Relaxed structures from a DFT study of Co on Si's site in Si (Fd-3m)

They can include metastable forms and reference structures, such as a clean host or a free molecule. Learned potentials proposed many of the starting structures, and made any amorphous part.

A periodic cell (CoSi255, net moment 1 μB), relaxed in DD-r2SCAN (8.5% exact exchange):
256
Lattice="-10.8755 10.8755 10.8755 10.8755 -10.8755 10.8755 10.8755 10.8755 -10.8755" pbc="T T T"
Si 9.524 9.523 -9.51
Si 10.878 8.159 -8.15
Si 8.172 10.879 -8.14
Si 9.516 6.797 -6.796
Si 6.802 9.523 -6.788
Si 13.594 8.142 -5.437
Si 8.162 8.159 -5.434
Si 5.44 10.879 -5.431
Si 5.439 16.309 -5.434
Si 6.798 6.797 -4.08
Si 12.234 6.786 -4.078
Si 4.078 9.518 -4.074
Si 9.526 9.515 -4.071
Si 6.802 12.236 -4.072
Si 4.077 14.952 -4.074
Si 5.434 2.72 -2.721
Si 2.718 5.439 -2.72
Si 8.153 5.433 -2.72
Si 13.593 5.425 -2.719
Si 10.876 8.142 -2.718
Si 5.439 8.156 -2.719
Si 2.716 10.875 -2.716
Si 8.164 10.876 -2.715
Si 5.44 13.595 -2.716
Si 2.717 16.315 -2.719
Si 4.078 1.36 -1.359
Si 9.509 1.36 -1.359
Si 14.953 1.36 -1.359
Si 1.362 4.077 -1.36
Si 6.793 4.077 -1.359
Si 12.23 4.07 -1.359
Si 17.676 4.07 -1.359
Si 4.078 6.797 -1.359
Si 9.514 6.788 -1.357
Si 14.953 6.78 -1.359
Si 6.801 9.515 -1.36
Si 12.241 9.49 -1.351
Si 4.078 12.235 -1.359
Si 0.006 0.004 0.003
Si 5.434 0 0.003
Si 10.869 0.004 0.003
Si 16.317 0.004 0.005
Si 2.721 2.72 0.003
Si 8.149 2.716 0.003
Si 13.589 2.715 0.005
Si 0.003 5.433 0.002
Si 5.437 5.439 0.002
Si 10.868 5.425 0.003
Si 16.313 5.425 0.001
Si 13.586 8.125 0.008
Si 2.717 8.156 0
Si 8.162 8.157 0.001
Si 5.44 10.875 -0.003
Si 2.716 13.595 -0.003
Si 4.077 -1.361 1.364
Si 9.51 -1.355 1.364
Si 14.953 -1.351 1.364
Si 1.365 1.36 1.365
Si 6.791 1.359 1.365
Si 12.224 1.36 1.37
Si 17.682 1.359 1.37
Si -1.355 4.074 1.364
Si 4.078 4.08 1.364
Si 9.507 4.072 1.366
Si 14.953 4.07 1.364
Si 1.357 6.797 1.362
Si 6.798 6.798 1.361
Si 12.227 6.776 1.367
Si 4.077 9.518 1.356
Si 9.527 9.519 1.354
Si 1.353 12.236 1.354
Si 6.802 12.234 1.354
Si 4.078 14.952 1.356
Si 1.357 17.672 1.361
Si 5.437 -2.719 2.725
Si 10.873 -2.713 2.722
Si 16.315 -2.706 2.726
Si 2.722 0 2.727
Si 8.148 0.001 2.728
Si 13.591 0.004 2.725
Si 0.007 2.718 2.728
Si 5.433 2.719 2.727
Si 10.859 2.716 2.736
Si 16.316 2.716 2.725
Si -2.717 5.432 2.722
Si 2.718 5.438 2.725
Si 8.153 5.436 2.725
Si 13.591 5.425 2.726
Si -0.007 8.159 2.716
Si 5.439 8.162 2.716
Si 10.877 8.153 2.717
Si 2.716 10.879 2.712
Si 8.165 10.877 2.712
Si -0.009 13.594 2.712
Si 5.44 13.591 2.712
Si 2.717 16.309 2.716
Si 9.516 -4.078 4.078
Si 14.956 -4.068 4.081
Si 1.366 -1.36 4.089
Si 6.791 -1.357 4.09
Si 12.23 -1.354 4.084
Si -1.335 1.359 4.103
Si 4.078 1.36 4.091
Si 9.491 1.36 4.103
Si 14.953 1.36 4.085
Si -4.074 4.074 4.084
Si 1.364 4.076 4.09
Si 6.789 4.08 4.089
Si 12.228 4.072 4.087
Si -1.361 6.797 4.078
Si 4.075 6.807 4.077
Si 9.515 6.798 4.079
Si 14.951 6.788 4.081
Si 1.353 9.523 4.07
Si 6.801 9.521 4.074
Si -1.385 12.234 4.054
Si 4.078 12.235 4.073
Si 1.354 14.949 4.074
Si 4.08 17.663 4.077
Si 8.154 -2.722 5.44
Si 13.592 -2.714 5.441
Si 10.866 0.001 5.446
Si -2.71 2.718 5.446
Si 13.591 2.716 5.445
Si 0.002 5.441 5.44
Si 10.869 5.436 5.441
Si 5.437 5.453 5.439
Si -2.723 8.159 5.432
Si 2.715 8.17 5.431
Si 8.158 8.163 5.436
Si -0.017 10.879 5.422
Si 5.44 10.879 5.432
Si -2.727 13.594 5.429
Si 2.715 13.591 5.432
Si -0.003 16.308 5.436
Si 5.44 16.3 5.431
Si 0.037 0.002 5.475
Si 5.429 0 5.458
Si 2.726 2.719 5.458
Si 8.119 2.717 5.475
Si 14.953 -6.795 6.793
Si 6.804 -4.099 6.791
Si 12.232 -4.077 6.796
Si 4.085 -1.386 6.804
Si 9.503 -1.357 6.803
Si 12.229 1.359 6.803
Si -1.348 4.076 6.803
Si 4.07 4.105 6.804
Si 9.505 4.08 6.805
Si -4.077 6.797 6.796
Si 1.352 6.819 6.791
Si 6.796 6.809 6.798
Si 12.233 6.798 6.796
Si -1.369 9.523 6.792
Si 4.078 9.525 6.793
Si 9.52 9.521 6.793
Si -4.085 12.236 6.792
Si 1.349 12.235 6.787
Si 6.807 12.235 6.787
Si -1.365 14.949 6.793
Si 4.078 14.946 6.793
Si 1.424 1.35 6.863
Si 6.732 1.369 6.862
Si 5.445 -2.75 8.15
Si 2.711 5.47 8.15
Si 8.163 -5.451 8.154
Si 10.869 -2.719 8.157
Si 2.804 -0.039 8.243
Si 8.136 0 8.165
Si 0.02 2.72 8.165
Si 10.867 2.719 8.161
Si 5.352 2.758 8.242
Si -2.714 5.438 8.157
Si 8.155 5.453 8.157
Si -5.438 8.156 8.155
Si -0.007 8.17 8.154
Si 5.438 8.17 8.156
Si 10.878 8.162 8.155
Si -8.154 10.875 8.154
Si -2.726 10.879 8.154
Si 2.713 10.88 8.152
Si 8.162 10.879 8.154
Si -0.006 13.591 8.154
Si 5.442 13.59 8.152
Si 9.522 -9.516 9.516
Si 9.518 -4.088 9.514
Si 6.79 -1.386 9.509
Si 12.23 -1.361 9.517
Si -1.347 1.36 9.516
Co 4.078 1.36 9.515
Si 9.503 1.36 9.516
Si -4.075 4.08 9.517
Si 1.366 4.105 9.51
Si 6.79 4.105 9.524
Si 12.23 4.08 9.516
Si -6.798 6.797 9.516
Si -1.362 6.807 9.514
Si 4.078 6.814 9.516
Si 9.517 6.807 9.519
Si -9.513 9.518 9.517
Si -4.083 9.518 9.516
Si 1.355 9.525 9.516
Si 6.801 9.525 9.516
Si 5.351 -0.039 10.79
Si 2.805 2.758 10.789
Si 8.162 -8.16 10.879
Si 8.155 -2.734 10.875
Si 0.02 0 10.868
Si 10.867 0 10.872
Si -2.712 2.719 10.872
Si 8.136 2.719 10.868
Si -5.437 5.439 10.876
Si 10.869 5.438 10.876
Si 0 5.453 10.875
Si 5.444 5.47 10.883
Si -8.157 8.156 10.877
Si -2.723 8.162 10.877
Si 2.718 8.17 10.877
Si 8.163 8.17 10.879
Si 6.797 -4.09 12.235
Si 4.07 -1.386 12.228
Si 9.505 -1.36 12.228
Si 6.731 1.35 12.17
Si 1.424 1.37 12.17
Si -1.349 4.08 12.228
Si 4.085 4.105 12.228
Si 9.504 4.076 12.23
Si -4.077 6.798 12.237
Si 1.359 6.809 12.235
Si 6.803 6.819 12.242
Si 5.437 -2.733 13.594
Si 2.726 0 13.574
Si 8.118 0.002 13.557
Si 0.037 2.717 13.557
Si 5.429 2.72 13.574
Si -2.713 5.436 13.591
Si 8.154 5.441 13.592
Si 2.719 5.453 13.594
Si 1.365 -1.356 14.942
Si 6.789 -1.36 14.943
Si -1.335 1.361 14.929
Si 4.078 1.36 14.942
Si -4.073 4.072 14.946
Si 1.366 4.08 14.943
Si 6.791 4.076 14.942
Si 2.718 -2.719 16.308
Si 0.007 0.001 16.305
Si 5.433 0 16.306
Si -2.703 2.716 16.297
Si 2.722 2.719 16.306
Si 0.003 5.436 16.307
Si 5.437 5.438 16.308
Si 4.078 -1.361 17.669
Si 1.365 1.359 17.667
Si -1.352 4.072 17.667
Si 0.006 2.716 19.03

A periodic cell (CoSi255, charge -1, net moment 2 μB), relaxed in DD-r2SCAN (8.5% exact exchange):
256
Lattice="-10.8755 10.8755 10.8755 10.8755 -10.8755 10.8755 10.8755 10.8755 -10.8755" pbc="T T T"
Si 10.871 8.154 -8.156
Si 12.231 9.516 -6.798
Si 9.509 12.237 -6.798
Si 10.875 5.437 -5.438
Si 8.151 8.151 -5.44
Si 10.87 10.877 -5.44
Si 9.517 4.078 -4.077
Si 14.951 4.085 -4.073
Si 6.792 6.787 -4.082
Si 12.233 6.798 -4.08
Si 9.51 9.514 -4.083
Si 6.784 12.237 -4.091
Si 5.441 2.716 -2.717
Si 10.879 2.726 -2.711
Si 16.31 2.724 -2.714
Si 8.158 5.438 -2.717
Si 13.597 5.451 -2.712
Si 5.434 8.151 -2.723
Si 10.875 8.159 -2.723
Si 8.138 10.875 -2.737
Si 5.433 13.601 -2.726
Si 4.079 1.357 -1.358
Si 14.95 1.364 -1.354
Si 20.385 1.361 -1.354
Si 1.358 4.077 -1.357
Si 6.797 4.078 -1.358
Si 12.235 4.093 -1.352
Si 4.076 6.79 -1.364
Si 9.515 6.802 -1.359
Si 6.792 9.514 -1.365
Si 12.228 9.517 -1.362
Si 4.077 12.237 -1.365
Si 9.492 12.231 -1.383
Si 6.795 14.953 -1.36
Si 9.528 1.362 -1.346
Si 5.442 0.001 0.002
Si 10.884 -0.001 0.009
Si 16.304 0 0.009
Si 21.746 -0.002 0.002
Si 2.718 2.717 0.001
Si 8.163 2.726 0.005
Si 13.594 2.729 0.005
Si 0 5.438 0.001
Si 5.437 5.437 0.001
Si 10.886 5.464 0.012
Si 2.719 8.154 -0.004
Si 8.152 8.159 0
Si 5.435 10.877 -0.004
Si 10.843 10.877 -0.032
Si 2.718 13.597 -0.004
Si 8.154 13.591 -0.004
Si 0 16.314 0.001
Si 5.437 16.312 0.001
Si 4.081 -1.36 1.36
Si 9.521 -1.364 1.363
Si 14.949 -1.365 1.364
Si 20.385 -1.362 1.361
Si 1.356 1.359 1.36
Si 6.803 1.362 1.361
Si 12.238 1.365 1.364
Si 17.666 1.364 1.363
Si 4.077 4.077 1.36
Si 9.522 4.093 1.361
Si 14.95 4.096 1.363
Si 1.359 6.798 1.36
Si 6.794 6.798 1.358
Si 12.242 6.843 1.368
Si -1.359 9.518 1.359
Si 4.077 9.516 1.357
Si 9.512 9.517 1.354
Si 1.36 12.235 1.357
Si 6.795 12.233 1.359
Si -1.358 14.953 1.358
Si 4.077 14.952 1.36
Si 1.359 17.674 1.36
Si 2.718 0 2.719
Si 8.162 0 2.719
Si 13.594 0 2.719
Si 19.026 0 2.719
Si -0.005 2.721 2.719
Si 5.441 2.721 2.72
Si 10.879 2.729 2.72
Si 16.308 2.729 2.719
Si 2.718 5.438 2.719
Si 8.163 5.451 2.722
Si 13.594 5.466 2.719
Si 0 8.158 2.719
Si 5.436 8.158 2.719
Si 10.898 8.212 2.74
Si -2.719 10.875 2.719
Si 2.718 10.875 2.719
Si 8.155 10.875 2.719
Si 0 13.592 2.719
Si 5.436 13.592 2.719
Si 2.718 16.313 2.719
Si 4.077 -4.077 4.078
Si 6.803 -1.362 4.077
Si 12.238 -1.365 4.074
Si 17.666 -1.364 4.076
Si 4.081 1.359 4.078
Si 9.521 1.364 4.076
Si 14.949 1.365 4.074
Si 1.359 4.077 4.078
Si 6.802 4.085 4.077
Si 12.237 4.096 4.076
Si -1.358 6.798 4.08
Si 4.077 6.798 4.078
Si 9.527 6.822 4.072
Si -4.076 9.517 4.084
Si 1.36 9.516 4.082
Si 6.795 9.518 4.08
Si -1.359 12.233 4.08
Si 4.077 12.235 4.082
Si 9.512 12.233 4.084
Si 1.359 14.952 4.078
Si 6.794 14.953 4.08
Si -1.365 17.666 4.077
Si 5.437 -5.437 5.437
Si 2.718 -2.717 5.437
Si 8.164 -2.726 5.434
Si 13.594 -2.73 5.434
Si 5.442 -0.002 5.436
Si 10.884 0 5.429
Si 16.304 -0.001 5.429
Si -2.727 2.726 5.434
Si 2.718 2.717 5.437
Si 8.161 2.724 5.435
Si 13.593 2.729 5.434
Si 0 5.437 5.437
Si 5.437 5.438 5.438
Si 10.877 5.456 5.436
Si -2.715 8.159 5.438
Si 2.718 8.154 5.442
Si 8.154 8.159 5.442
Si 0.001 10.877 5.443
Si 5.435 10.874 5.443
Si -2.717 13.591 5.442
Si 2.719 13.597 5.442
Si 8.152 13.592 5.438
Si -5.406 10.877 5.47
Si 10.843 10.874 5.47
Si 6.797 -4.078 6.796
Si 12.235 -4.094 6.79
Si 4.079 -1.357 6.796
Si 9.528 -1.362 6.785
Si 14.95 -1.364 6.792
Si 1.358 1.357 6.796
Si 6.802 1.361 6.793
Si 12.237 1.364 6.792
Si -1.361 4.078 6.796
Si 4.079 4.077 6.795
Si 9.52 4.088 6.793
Si 14.952 4.093 6.79
Si -4.079 6.802 6.797
Si 1.361 6.79 6.803
Si 6.795 6.797 6.798
Si 12.241 6.822 6.786
Si -6.792 9.517 6.801
Si -1.355 9.514 6.803
Si 4.077 9.513 6.803
Si 9.492 9.519 6.821
Si -4.055 12.231 6.821
Si 1.36 12.237 6.803
Si 6.792 12.237 6.803
Si 10.879 -2.726 8.149
Si 8.174 0 8.139
Si 10.875 -8.159 8.161
Si 13.597 -5.452 8.15
Si 8.158 -5.438 8.155
Si 5.441 -2.716 8.155
Si 2.718 0 8.156
Si 13.594 0 8.151
Si -0.004 2.716 8.155
Si 5.437 2.717 8.153
Si 10.878 2.724 8.152
Si -2.721 5.438 8.155
Si 2.715 5.424 8.164
Si 8.154 5.437 8.158
Si 13.591 5.451 8.15
Si 5.433 8.149 8.164
Si -5.438 8.159 8.161
Si 0.002 8.151 8.162
Si 10.871 8.159 8.159
Si -8.157 10.875 8.157
Si -2.701 10.875 8.175
Si 2.718 10.875 8.163
Si 8.138 10.876 8.175
Si 6.792 -6.788 9.521
Si 4.071 -4.053 9.528
Si 9.517 -4.078 9.516
Si 6.82 -1.356 9.493
Si 12.235 -1.362 9.51
Si 4.084 1.358 9.513
Si 9.52 1.361 9.511
Si 1.366 4.053 9.528
Si 6.797 4.073 9.516
Si 12.236 4.085 9.511
Si -6.797 6.798 9.519
Si -1.356 6.787 9.521
Si 4.077 6.782 9.523
Si 9.515 6.797 9.518
Si -9.518 9.518 9.518
Si -4.073 9.514 9.521
Si 1.362 9.511 9.522
Si 6.784 9.513 9.529
Si 5.469 -0.002 10.844
Si 8.151 -8.152 10.879
Si 5.435 -5.419 10.878
Si 2.739 -2.664 10.899
Si 8.158 -2.716 10.872
Si 10.877 -0.002 10.871
Si 2.698 2.663 10.899
Si 8.16 2.717 10.876
Si 0.002 5.419 10.878
Si 5.426 5.411 10.887
Si 2.718 8.146 10.88
Si 8.148 8.149 10.88
Si -8.157 8.158 10.877
Si -2.715 8.151 10.879
Si 9.51 -6.791 12.237
Si 6.785 -4.053 12.242
Si 4.071 -1.235 12.242
Si 1.366 1.235 12.242
Si 6.8 1.358 12.229
Si 4.07 4.032 12.243
Si -1.349 4.053 12.242
Si -4.074 6.79 12.237
Si 1.362 6.779 12.238
Si 6.79 6.782 12.236
Si 8.149 -5.424 13.592
Si 5.414 -2.664 13.574
Co 2.718 0 13.595
Si 0.022 2.663 13.574
Si 5.414 2.663 13.615
Si -2.713 5.424 13.592
Si 2.718 5.409 13.595
Si 8.149 5.424 13.597
Si 0.004 8.146 13.594
Si 5.433 8.146 13.595
Si -5.434 8.154 13.594
Si 4.07 -4.033 14.946
Si 1.366 -1.235 14.947
Si 4.071 1.235 14.947
Si 1.367 4.032 14.946
Si 6.785 4.053 14.947
Si 6.79 -6.782 14.953
Si -1.353 6.782 14.953
Si 4.075 6.779 14.951
Si 5.426 -5.411 16.302
Si 2.698 -2.664 16.291
Si 2.739 2.663 16.291
Si 0.011 5.411 16.302
Si 5.435 5.419 16.311
Si 1.353 1.358 17.676
Si -1.36 4.073 17.673
Si 4.071 4.053 17.662

A periodic cell (CoSi255, charge -2, net moment 3 μB), relaxed in DD-r2SCAN (8.5% exact exchange):
256
Lattice="-10.8755 10.8755 10.8755 10.8755 -10.8755 10.8755 10.8755 10.8755 -10.8755" pbc="T T T"
Si 9.516 9.516 -9.518
Si 10.878 8.16 -8.156
Si 8.156 10.875 -8.156
Si 9.52 6.801 -6.798
Si 6.796 9.514 -6.797
Si 10.876 5.44 -5.435
Si 8.158 8.157 -5.435
Si 6.795 6.795 -4.079
Si 12.233 6.798 -4.073
Si 4.077 9.514 -4.079
Si 9.517 9.515 -4.073
Si 6.792 12.234 -4.082
Si 4.079 14.958 -4.079
Si 10.876 2.721 -2.716
Si 2.723 5.442 -2.714
Si 8.159 5.44 -2.716
Si 13.598 5.433 -2.723
Si 5.44 8.157 -2.716
Si 10.883 8.165 -2.708
Si 2.718 10.875 -2.719
Si 8.152 10.88 -2.723
Si 5.436 13.597 -2.721
Si 2.714 16.309 -2.714
Si 9.519 1.358 -1.355
Si 14.953 1.361 -1.359
Si 6.795 4.077 -1.361
Si 12.233 4.083 -1.358
Si 4.076 6.801 -1.355
Si 9.519 6.8 -1.356
Si 14.943 6.797 -1.36
Si 1.357 9.516 -1.359
Si 6.801 9.515 -1.358
Si 4.079 12.234 -1.359
Si 9.515 12.224 -1.36
Si 1.36 14.95 -1.355
Si 10.878 0 0.004
Si 16.309 -0.001 0.004
Si 2.72 2.718 -0.004
Si 8.158 2.721 0.001
Si 13.595 2.723 0.001
Si 0 5.435 -0.002
Si 5.44 5.44 0.001
Si 10.883 5.449 0.009
Si 2.719 8.16 0.004
Si 8.167 8.165 0.009
Si 5.442 10.877 0.001
Si 2.718 13.591 0.004
Si -0.003 16.311 0.001
Si 4.076 -1.358 1.357
Si 9.516 -1.361 1.36
Si 14.951 -1.362 1.361
Si 1.36 1.358 1.357
Si 6.796 1.359 1.358
Si 12.236 1.362 1.361
Si 17.671 1.361 1.36
Si -1.356 4.074 1.361
Si 4.077 4.078 1.358
Si 9.517 4.083 1.359
Si 14.951 4.087 1.361
Si 1.357 6.798 1.36
Si 6.801 6.798 1.359
Si 12.237 6.821 1.362
Si 4.08 9.518 1.361
Si 9.539 9.519 1.362
Si 1.356 12.233 1.361
Si 6.805 12.233 1.361
Si 4.079 14.953 1.36
Si 1.359 17.673 1.358
Si 5.433 -2.715 2.719
Si 2.718 0 2.719
Si 8.156 0 2.719
Si 13.594 0 2.719
Si 0.003 2.715 2.719
Si 5.433 2.715 2.72
Si 10.876 2.723 2.721
Si 16.311 2.723 2.718
Si -2.715 5.433 2.715
Si 2.718 5.438 2.719
Si 8.152 5.433 2.724
Si 13.594 5.453 2.719
Si -0.005 8.158 2.718
Si 5.442 8.158 2.72
Si 10.889 8.171 2.75
Si 2.718 10.875 2.719
Si 8.171 10.875 2.719
Si -0.005 13.593 2.72
Si 5.442 13.593 2.718
Si -2.715 16.317 2.724
Si 2.718 16.313 2.719
Si 4.077 -4.078 4.08
Si 1.36 -1.358 4.081
Si 6.796 -1.359 4.08
Si 12.236 -1.362 4.077
Si -1.36 1.359 4.08
Si 4.076 1.358 4.081
Si 9.516 1.361 4.078
Si 14.951 1.362 4.077
Si -4.08 4.083 4.08
Si 1.359 4.078 4.08
Si 6.792 4.074 4.077
Si 12.236 4.087 4.077
Si -1.365 6.798 4.08
Si 4.079 6.798 4.078
Si 9.515 6.797 4.068
Si 1.356 9.518 4.077
Si 6.805 9.518 4.077
Si -1.369 12.233 4.077
Si 4.08 12.233 4.077
Si 1.357 14.953 4.078
Si 2.719 -2.718 5.443
Si 8.158 -2.722 5.437
Si 13.595 -2.724 5.437
Si 0 0.001 5.443
Si 5.436 -0.001 5.443
Si 10.878 -0.001 5.434
Si 16.309 0 5.434
Si -2.722 2.721 5.437
Si 2.717 2.718 5.443
Si 8.154 2.718 5.441
Si 13.592 2.723 5.437
Si -0.003 5.44 5.437
Si 5.436 5.435 5.441
Si 10.874 5.444 5.439
Si -2.731 8.165 5.429
Si 2.718 8.16 5.434
Si 8.162 8.155 5.439
Si 13.563 8.171 5.423
Si 10.889 10.845 5.423
Si -0.005 10.877 5.437
Si 5.442 10.874 5.437
Si -2.726 13.595 5.439
Si 2.719 13.591 5.434
Si -5.437 16.307 5.439
Si 14.943 -6.797 6.798
Si 6.795 -4.077 6.8
Si 12.233 -4.083 6.796
Si 4.076 -1.358 6.806
Si 9.519 -1.358 6.793
Si 1.36 1.358 6.806
Si 6.795 1.36 6.802
Si 12.235 1.361 6.797
Si -1.359 4.077 6.8
Si 4.079 4.077 6.802
Si 9.517 4.08 6.796
Si -4.082 6.8 6.794
Si 1.36 6.801 6.793
Si 6.799 6.798 6.796
Si 12.245 6.797 6.798
Si -1.365 9.515 6.796
Si 4.079 9.516 6.797
Si 9.515 9.526 6.798
Si -4.078 12.224 6.798
Si 1.357 12.234 6.797
Si 6.801 12.236 6.796
Si 4.076 14.949 6.793
Si -1.362 14.952 6.796
Si -5.447 8.165 8.146
Si 8.159 -5.441 8.154
Si 5.438 -2.72 8.163
Si 10.876 -2.722 8.155
Si 2.718 0 8.172
Si 8.16 -0.005 8.153
Si -0.002 2.72 8.163
Si 5.428 2.71 8.168
Si 10.872 2.718 8.159
Si -2.722 5.44 8.154
Si 2.714 5.442 8.153
Si 8.153 5.435 8.16
Si -0.003 8.157 8.155
Si 5.436 8.154 8.159
Si 10.874 8.155 8.151
Si -2.715 10.88 8.161
Si 2.718 10.875 8.157
Si 8.152 10.871 8.161
Si -5.437 13.595 8.151
Si 5.44 13.593 8.155
Si 6.795 -6.795 9.518
Si 12.233 -6.799 9.512
Si 9.513 -4.077 9.518
Si 1.361 -1.357 9.54
Si 6.797 -1.349 9.516
Si 4.075 1.357 9.54
Si 9.511 1.36 9.518
Si -4.077 4.077 9.518
Si 1.369 4.079 9.516
Si 6.793 4.075 9.52
Si -6.797 6.798 9.512
Si -1.359 6.795 9.518
Si 4.079 6.792 9.518
Si 9.517 6.798 9.514
Si -4.08 9.515 9.512
Si 1.359 9.514 9.517
Si 6.792 9.517 9.52
Si -6.8 12.233 9.508
Si 8.158 -8.158 10.873
Si 5.438 -5.432 10.875
Si 2.749 -2.704 10.89
Si 8.15 -2.72 10.875
Si 0.014 0.03 10.89
Si 5.422 -0.031 10.89
Si 10.87 -0.001 10.877
Si -2.713 2.72 10.875
Si 2.688 2.704 10.89
Si 8.145 2.71 10.884
Si -5.439 5.44 10.873
Si -0.002 5.431 10.875
Si 5.428 5.427 10.884
Si -8.159 8.158 10.871
Si -2.722 8.157 10.873
Si 2.717 8.152 10.877
Si 8.154 8.154 10.877
Si -5.44 10.877 10.871
Si 6.797 -4.079 12.245
Si 9.507 -1.358 12.237
Si 6.773 1.357 12.238
Si -1.361 4.079 12.245
Si 4.075 4.055 12.238
Si 9.511 4.077 12.234
Si -4.083 6.801 12.236
Si 1.36 6.788 12.237
Si 6.795 6.792 12.234
Si 4.033 -1.315 12.28
Si 1.403 1.315 12.28
Si 5.422 -2.704 13.564
Co 2.718 0 13.595
Si 8.141 0 13.595
Si 0.014 2.704 13.564
Si 5.422 2.704 13.625
Si -2.724 5.442 13.59
Si 2.718 5.422 13.595
Si 0 8.152 13.593
Si 5.436 8.152 13.596
Si 1.403 -1.315 14.91
Si 4.033 1.315 14.91
Si 6.797 4.079 14.944
Si 4.075 -4.055 14.951
Si 6.773 -1.357 14.951
Si -1.337 1.357 14.951
Si -4.074 4.077 14.955
Si 1.361 4.055 14.951
Si -1.359 6.792 14.955
Si 4.076 6.788 14.952
Si 5.428 -5.427 16.305
Si 5.422 0.03 16.299
Si -2.709 2.71 16.305
Si 2.749 2.704 16.299
Si -5.436 5.435 16.313
Si 0.008 5.427 16.305
Si 4.075 -1.357 17.649
Si 1.361 1.357 17.649
Si -1.357 4.075 17.67
Si 2.718 0 19.017
Si 0.008 2.71 19.021
Si 1.36 -1.358 20.383
Si -1.359 1.36 20.387
Si 0 -0.001 21.747
